Relaxed structures from a DFT study of the In vacancy at the perfect screw dislocation in InP (F-43m)

They can include metastable forms and reference structures, such as a clean host or a free molecule. Learned potentials proposed many of the starting structures, and made any amorphous part.

The defect in the perfect supercell (In287P288, charge -1), relaxed in r2SCAN:
575
Lattice="21.7031 -20.4618 0 21.7031 20.4618 0 0 0 16.707" pbc="T T T"
In 21.714 -20.438 -0.001
P 12.057 -11.091 0.001
In 14.469 -10.235 -0.001
P 14.471 -7.676 -0.001
In 9.64 -6.826 0.001
P 9.645 -4.268 -0.001
P 38.629 -4.189 -0.001
In 4.813 -3.418 0.002
P 4.816 -0.86 -0.001
P 41.011 -0.815 0.001
P 14.466 2.561 0.001
P 21.698 2.565 0.007
In 16.871 3.435 0.003
In 24.11 3.415 0.002
P 31.351 5.95 0
P 16.865 5.989 0.016
P 24.106 5.972 0.014
In 12.026 6.787 -0.001
In 19.273 6.846 0.022
In 26.519 6.819 0.006
In 33.76 6.811 -0.001
P 12.005 9.312 -0.002
P 19.262 9.397 0.034
P 26.517 9.377 0.012
In 21.671 10.237 0.024
In 28.93 10.224 0.005
P 21.676 12.793 0.018
P 28.931 12.783 0.004
In 24.086 13.637 0.007
P 24.107 16.196 0.005
In 19.313 17.093 0
In 14.252 10.561 0.248
In 16.495 13.739 0.253
In 35.592 -7.262 1.555
P 32.843 -7.66 1.987
In 27.808 -6.829 2.039
P 35.05 -4.537 1.99
In 32.59 -0.066 2.042
In 20.497 -17.048 2.087
P 20.503 -14.489 2.086
P 27.733 -14.491 2.086
In 15.674 -13.648 2.085
In 22.916 -13.635 2.084
P 15.676 -11.088 2.087
P 22.923 -11.076 2.08
P 30.148 -11.08 2.086
In 18.089 -10.231 2.084
In 25.339 -10.224 2.075
In 32.555 -10.194 2.054
P 10.849 -7.678 2.091
P 18.094 -7.672 2.083
P 25.374 -7.665 2.061
In 13.262 -6.824 2.087
In 20.508 -6.817 2.079
P 6.025 -4.269 2.09
P 13.263 -4.266 2.086
P 20.5 -4.258 2.082
P 27.754 -4.269 2.057
In 8.436 -3.416 2.088
In 15.675 -3.409 2.085
In 22.914 -3.406 2.075
In 30.173 -3.429 2.05
In 37.343 -3.422 2.056
P 8.438 -0.858 2.086
P 15.674 -0.852 2.087
P 30.158 -0.869 2.059
P 37.377 -0.857 2.089
P 1.206 -0.85 2.087
P 22.908 -0.848 2.084
In 3.616 0 2.089
In 10.849 -0.002 2.087
In 18.083 0.012 2.087
In 25.322 0.002 2.077
In 39.785 -0.004 2.09
P 32.568 2.507 2.066
P 3.617 2.559 2.086
P 10.849 2.553 2.085
P 18.077 2.569 2.094
P 25.317 2.56 2.09
P 39.79 2.558 2.088
In 6.028 3.413 2.087
In 13.26 3.415 2.092
In 20.488 3.423 2.096
In 27.73 3.407 2.082
In 34.968 3.392 2.079
P 13.262 5.963 2.086
P 20.483 5.979 2.109
P 27.727 5.966 2.094
P 34.967 5.954 2.085
In 8.444 6.827 2.087
In 15.675 6.835 2.116
In 22.894 6.829 2.104
In 30.142 6.81 2.087
P 15.668 9.363 2.11
P 22.892 9.385 2.111
P 30.139 9.37 2.094
In 18.057 10.25 2.135
In 25.304 10.231 2.101
In 32.551 10.225 2.09
P 18.098 12.797 2.112
P 25.306 12.789 2.098
In 20.483 13.634 2.118
In 27.719 13.634 2.093
P 20.499 16.2 2.088
In 22.901 17.051 2.095
In 31.481 -6.855 4.019
In 33.837 -3.519 4.021
P 29.022 -7.67 4.123
In 24.146 -6.819 4.147
P 31.392 -4.292 4.117
P 38.584 -4.287 4.147
In 26.542 -3.416 4.144
P 33.787 -0.931 4.126
In 28.95 -0.01 4.146
P 12.08 9.385 4.145
P 14.518 12.754 4.094
P 21.703 -17.904 4.175
In 24.114 -17.05 4.174
P 16.883 -14.493 4.175
P 24.116 -14.491 4.173
In 19.294 -13.638 4.173
In 26.529 -13.638 4.172
P 12.056 -11.091 4.177
P 19.299 -11.079 4.172
P 26.532 -11.079 4.169
In 14.468 -10.235 4.175
In 21.712 -10.225 4.168
In 28.946 -10.225 4.162
P 14.471 -7.675 4.176
P 21.726 -7.666 4.162
In 9.638 -6.827 4.18
In 16.885 -6.82 4.173
P 9.643 -4.269 4.178
P 16.882 -4.262 4.173
P 24.126 -4.26 4.159
In 4.82 -3.413 4.18
In 12.055 -3.414 4.176
In 19.293 -3.402 4.171
P 4.824 -0.854 4.177
P 12.055 -0.858 4.176
P 26.533 -0.855 4.159
P 40.996 -0.858 4.175
P 19.288 -0.843 4.179
In 7.234 -0.001 4.175
In 14.467 0 4.177
In 21.701 0.009 4.174
In 36.17 -0.008 4.165
P 28.94 2.549 4.165
P 7.235 2.557 4.174
P 14.467 2.554 4.179
P 21.695 2.567 4.186
P 36.172 2.553 4.172
In 9.647 3.412 4.173
In 16.879 3.412 4.194
In 24.108 3.416 4.18
In 31.36 3.383 4.153
In 38.583 3.409 4.174
P 31.352 5.947 4.17
P 9.651 5.967 4.173
P 16.874 5.96 4.21
P 24.103 5.974 4.193
In 12.062 6.837 4.167
In 19.278 6.829 4.205
In 26.517 6.821 4.183
In 33.76 6.811 4.173
P 19.283 9.383 4.217
P 26.514 9.379 4.191
In 14.52 10.215 4.215
In 21.689 10.238 4.207
In 28.929 10.223 4.184
P 21.707 12.794 4.212
P 28.927 12.782 4.185
In 16.912 13.597 4.216
In 24.112 13.639 4.198
P 24.115 16.199 4.183
In 19.277 17.041 4.17
In 21.7 20.46 4.175
P 30.155 -11.083 6.248
P 25.352 -7.669 6.236
P 32.582 -7.681 6.189
In 27.776 -6.825 6.201
In 35.002 -6.845 6.165
P 27.753 -4.267 6.228
P 34.983 -4.285 6.189
In 22.916 -3.406 6.248
In 30.175 -3.431 6.196
In 37.391 -3.429 6.226
P 30.155 -0.869 6.23
In 25.325 0 6.249
In 32.575 -0.038 6.204
P 32.563 2.529 6.241
In 10.874 10.224 6.224
In 20.497 -17.052 6.262
P 20.499 -14.492 6.262
P 27.734 -14.494 6.26
In 15.675 -13.642 6.263
In 22.911 -13.639 6.261
P 15.678 -11.083 6.263
P 22.913 -11.079 6.258
In 18.091 -10.229 6.261
In 25.327 -10.227 6.253
P 10.848 -7.679 6.269
P 18.099 -7.67 6.259
In 13.261 -6.824 6.265
In 20.515 -6.815 6.254
P 6.026 -4.268 6.27
P 13.263 -4.266 6.264
P 20.502 -4.256 6.258
In 8.437 -3.414 6.267
In 15.675 -3.409 6.263
P 1.205 -0.853 6.265
P 8.439 -0.856 6.265
P 15.674 -0.852 6.266
P 37.382 -0.863 6.25
P 22.91 -0.847 6.26
In 3.616 -0.002 6.265
In 10.85 -0.001 6.264
In 18.084 0.01 6.274
In 39.788 -0.004 6.258
P 3.617 2.557 6.263
P 10.85 2.556 6.263
P 18.079 2.567 6.291
P 25.318 2.559 6.265
P 39.79 2.556 6.262
In 6.029 3.411 6.262
In 13.261 3.416 6.265
In 20.49 3.421 6.281
In 27.733 3.407 6.255
In 34.967 3.405 6.256
P 13.261 5.969 6.263
P 20.484 5.978 6.298
P 27.727 5.966 6.27
P 34.967 5.964 6.263
In 8.444 6.823 6.255
In 15.676 6.818 6.3
In 22.896 6.828 6.287
In 30.144 6.804 6.262
P 15.679 9.367 6.333
P 22.894 9.385 6.3
P 30.139 9.366 6.271
In 18.084 10.231 6.312
In 25.307 10.231 6.285
In 32.55 10.224 6.267
P 18.098 12.787 6.334
P 25.309 12.789 6.295
In 20.5 13.64 6.302
In 27.722 13.634 6.28
P 20.494 16.199 6.265
In 22.902 17.049 6.268
P 24.116 -14.493 8.349
In 26.529 -13.64 8.346
P 26.531 -11.082 8.341
In 21.71 -10.227 8.347
In 28.947 -10.233 8.329
P 21.725 -7.668 8.342
P 28.947 -7.675 8.311
In 16.889 -6.82 8.349
In 24.144 -6.82 8.331
In 31.358 -6.826 8.257
P 24.124 -4.261 8.334
P 31.357 -4.268 8.301
P 38.582 -4.262 8.338
In 26.539 -3.416 8.316
In 33.769 -3.416 8.258
P 26.534 -0.856 8.334
P 33.766 -0.86 8.314
P 40.994 -0.853 8.35
In 28.949 -0.007 8.318
In 36.178 -0.007 8.332
P 28.941 2.551 8.34
P 36.174 2.553 8.344
In 31.36 3.384 8.336
In 38.584 3.409 8.349
P 31.353 5.948 8.35
P 9.646 5.968 8.347
In 12.059 6.823 8.349
P 12.056 9.378 8.336
P 14.456 12.798 8.338
P 21.703 -17.904 8.351
In 24.114 -17.052 8.351
P 16.882 -14.494 8.351
In 19.294 -13.64 8.351
P 12.058 -11.089 8.355
P 19.297 -11.081 8.35
In 14.47 -10.233 8.352
P 14.475 -7.674 8.352
In 9.639 -6.826 8.359
P 9.645 -4.267 8.355
P 16.885 -4.261 8.35
In 4.815 -3.416 8.358
In 12.056 -3.41 8.353
In 19.296 -3.403 8.35
P 4.819 -0.856 8.355
P 12.057 -0.852 8.354
P 19.291 -0.844 8.361
In -0.002 -0.002 8.353
In 7.231 -0.002 8.353
In 14.468 0.007 8.354
In 21.704 0.009 8.352
P 7.233 2.556 8.351
P 14.466 2.564 8.357
P 21.697 2.567 8.369
In 9.645 3.411 8.351
In 16.873 3.435 8.382
In 24.111 3.415 8.358
P 16.862 5.995 8.412
P 24.104 5.973 8.375
In 19.278 6.835 8.392
In 26.519 6.819 8.362
In 33.76 6.814 8.352
P 19.271 9.392 8.418
P 26.514 9.377 8.375
In 14.464 10.243 8.4
In 21.684 10.237 8.394
In 28.93 10.221 8.362
P 21.671 12.795 8.415
P 28.929 12.781 8.368
In 16.868 13.641 8.401
In 24.089 13.637 8.386
P 24.106 16.197 8.361
In 19.289 17.049 8.351
In 20.498 -17.052 10.44
P 20.5 -14.492 10.439
P 27.731 -14.494 10.437
In 15.675 -13.645 10.44
In 22.913 -13.639 10.438
P 15.677 -11.086 10.441
P 22.917 -11.08 10.435
P 30.14 -11.084 10.425
In 18.09 -10.23 10.439
In 25.332 -10.228 10.431
P 10.853 -7.678 10.445
P 18.098 -7.672 10.437
P 25.347 -7.67 10.427
P 32.536 -7.678 10.362
In 13.265 -6.822 10.441
In 20.514 -6.819 10.432
In 27.766 -6.822 10.414
In 34.92 -6.788 10.397
P 6.025 -4.269 10.445
P 13.266 -4.264 10.44
P 20.505 -4.26 10.435
P 27.734 -4.264 10.411
P 34.964 -4.243 10.363
In 8.436 -3.413 10.443
In 15.678 -3.407 10.439
In 22.919 -3.409 10.427
In 30.139 -3.406 10.379
In 37.38 -3.406 10.416
P 1.198 -0.856 10.445
P 8.44 -0.854 10.442
P 22.914 -0.851 10.436
P 30.146 -0.852 10.413
P 15.677 -0.848 10.441
P 37.377 -0.849 10.428
In 3.61 -0.004 10.443
In 10.851 0.005 10.442
In 25.328 -0.002 10.426
In 32.568 -0.03 10.417
In 39.789 -0.001 10.436
P 32.561 2.534 10.432
P 3.615 2.555 10.441
P 10.851 2.564 10.442
P 25.322 2.556 10.441
P 39.789 2.558 10.438
In 6.027 3.41 10.44
In 13.263 3.424 10.445
In 27.736 3.403 10.433
In 34.968 3.4 10.434
P 13.258 5.983 10.447
P 27.731 5.962 10.446
P 34.967 5.96 10.44
In 8.441 6.82 10.434
In 30.146 6.805 10.441
P 30.143 9.365 10.447
In 10.848 10.227 10.413
In 32.553 10.225 10.444
P 20.481 16.198 10.45
In 22.895 17.045 10.448
In 18.084 0.021 10.45
P 18.075 2.582 10.472
In 20.489 3.43 10.46
P 20.478 5.988 10.486
In 22.893 6.83 10.467
In 15.655 6.883 10.501
P 22.883 9.388 10.489
P 15.624 9.459 10.548
In 25.299 10.23 10.465
In 18.057 10.251 10.507
P 17.994 12.809 10.549
P 25.293 12.788 10.476
In 20.433 13.638 10.503
In 27.711 13.634 10.457
P 21.701 -17.905 12.529
In 24.113 -17.051 12.53
P 16.881 -14.499 12.529
P 24.118 -14.491 12.527
In 19.293 -13.642 12.528
In 26.532 -13.636 12.527
P 12.058 -11.091 12.532
P 19.297 -11.083 12.527
P 26.538 -11.077 12.521
In 14.47 -10.234 12.53
In 21.711 -10.229 12.525
In 28.952 -10.225 12.518
P 14.474 -7.675 12.529
P 21.721 -7.67 12.523
P 28.982 -7.667 12.512
In 9.642 -6.825 12.532
In 16.887 -6.82 12.526
In 24.139 -6.82 12.518
In 31.391 -6.793 12.455
P 9.646 -4.267 12.53
P 16.885 -4.262 12.526
P 24.123 -4.262 12.517
P 38.568 -4.257 12.512
P 31.328 -4.248 12.476
In 33.748 -3.457 12.454
In 4.815 -3.417 12.533
In 12.057 -3.41 12.528
In 19.296 -3.405 12.524
In 26.537 -3.413 12.508
P 4.821 -0.856 12.53
P 12.059 -0.852 12.528
P 26.531 -0.855 12.517
P 33.77 -0.894 12.514
P 40.985 -0.854 12.53
P 19.293 -0.847 12.531
In 7.232 0 12.53
In 14.471 0.008 12.528
In 21.706 0.006 12.526
In 28.944 -0.007 12.51
In 36.172 -0.014 12.52
In 43.399 -0.003 12.535
P 36.171 2.546 12.524
P 7.235 2.56 12.528
P 14.469 2.566 12.531
P 21.701 2.563 12.54
P 28.941 2.551 12.523
In 9.646 3.417 12.532
In 24.114 3.412 12.532
In 31.358 3.388 12.524
In 38.581 3.403 12.528
P 9.643 5.977 12.527
P 24.11 5.969 12.546
P 31.352 5.95 12.531
In 12.055 6.828 12.538
In 26.522 6.817 12.536
In 33.761 6.812 12.53
P 12.046 9.389 12.51
P 26.52 9.375 12.545
In 28.933 10.221 12.536
P 28.933 12.781 12.537
P 24.106 16.195 12.535
In 19.283 17.051 12.54
In 16.865 3.465 12.557
P 16.841 6.032 12.601
In 19.26 6.86 12.574
P 19.232 9.42 12.619
In 21.655 10.246 12.576
P 21.628 12.803 12.604
In 24.057 13.635 12.562
In 14.426 10.296 12.681
P 14.261 12.935 12.666
In 16.804 13.659 12.681
P 32.803 -7.541 14.495
P 34.923 -4.536 14.495
In 20.485 -17.063 14.617
P 20.496 -14.5 14.615
P 27.753 -14.47 14.613
In 15.675 -13.647 14.617
In 22.909 -13.642 14.615
P 15.677 -11.087 14.618
P 22.917 -11.082 14.612
P 30.195 -11.022 14.602
In 18.089 -10.231 14.615
In 25.332 -10.228 14.611
P 10.851 -7.678 14.62
P 18.095 -7.672 14.615
P 25.354 -7.669 14.606
In 13.264 -6.823 14.617
In 20.51 -6.818 14.611
In 27.776 -6.822 14.605
P 34.962 -6.814 14.567
P 6.025 -4.269 14.62
P 13.264 -4.264 14.616
P 20.502 -4.26 14.612
P 27.741 -4.264 14.596
In 37.367 -3.5 14.623
In 8.437 -3.414 14.618
In 15.676 -3.407 14.614
In 22.916 -3.408 14.607
In 30.154 -3.417 14.593
P 1.205 -0.853 14.62
P 8.44 -0.856 14.617
P 30.148 -0.86 14.598
P 37.337 -0.919 14.604
P 15.675 -0.85 14.617
P 22.911 -0.85 14.614
In 3.616 0.003 14.617
In 10.851 0.002 14.616
In 18.084 0.014 14.617
In 25.324 0 14.608
In 32.571 -0.041 14.608
In 39.758 -0.038 14.621
P 32.563 2.524 14.611
P 39.775 2.532 14.615
P 3.624 2.566 14.616
P 10.853 2.559 14.618
P 18.08 2.572 14.626
P 25.32 2.558 14.62
In 6.037 3.428 14.616
In 13.266 3.422 14.618
In 20.492 3.425 14.627
In 27.733 3.405 14.614
In 34.968 3.396 14.615
P 13.259 5.976 14.622
P 20.485 5.98 14.643
P 27.73 5.964 14.624
P 34.967 5.957 14.617
In 22.897 6.827 14.634
In 30.144 6.808 14.619
In 8.467 6.864 14.618
P 22.892 9.383 14.645
P 30.142 9.368 14.624
In 25.304 10.228 14.632
In 32.553 10.225 14.62
In 10.936 10.271 14.622
P 25.305 12.786 14.63
In 27.718 13.634 14.623
P 20.489 16.2 14.624
In 22.899 17.045 14.622
In 15.629 6.956 14.692
In 17.984 10.303 14.704
In 20.353 13.639 14.694
P 15.546 9.531 14.833
P 17.897 12.858 14.835
P 21.713 -17.883 16.705
In 24.124 -17.037 16.704
P 16.881 -14.503 16.704
P 24.127 -14.48 16.702
In 19.292 -13.644 16.704
In 26.541 -13.628 16.702
P 19.297 -11.084 16.703
P 26.552 -11.069 16.694
In 21.71 -10.228 16.701
In 28.97 -10.218 16.699
P 21.721 -7.669 16.699
P 29.059 -7.662 16.654
In 16.885 -6.82 16.703
In 24.139 -6.82 16.693
In 31.516 -6.832 16.701
P 16.882 -4.262 16.703
P 24.122 -4.261 16.694
P 31.374 -4.279 16.661
In 33.828 -3.561 16.704
In 12.056 -3.412 16.705
In 19.294 -3.404 16.7
In 26.537 -3.412 16.688
P 33.792 -0.967 16.657
P 12.057 -0.854 16.705
P 26.529 -0.854 16.695
P 19.29 -0.845 16.705
In 7.225 -0.01 16.705
In 14.468 0.005 16.705
In 21.702 0.007 16.703
In 28.944 -0.008 16.69
In 36.173 -0.032 16.702
P 7.22 2.545 16.704
P 36.171 2.533 16.698
P 28.939 2.551 16.701
In 9.629 3.394 16.704
In 31.357 3.388 16.699
In 38.58 3.397 16.704
P 9.617 5.941 16.705
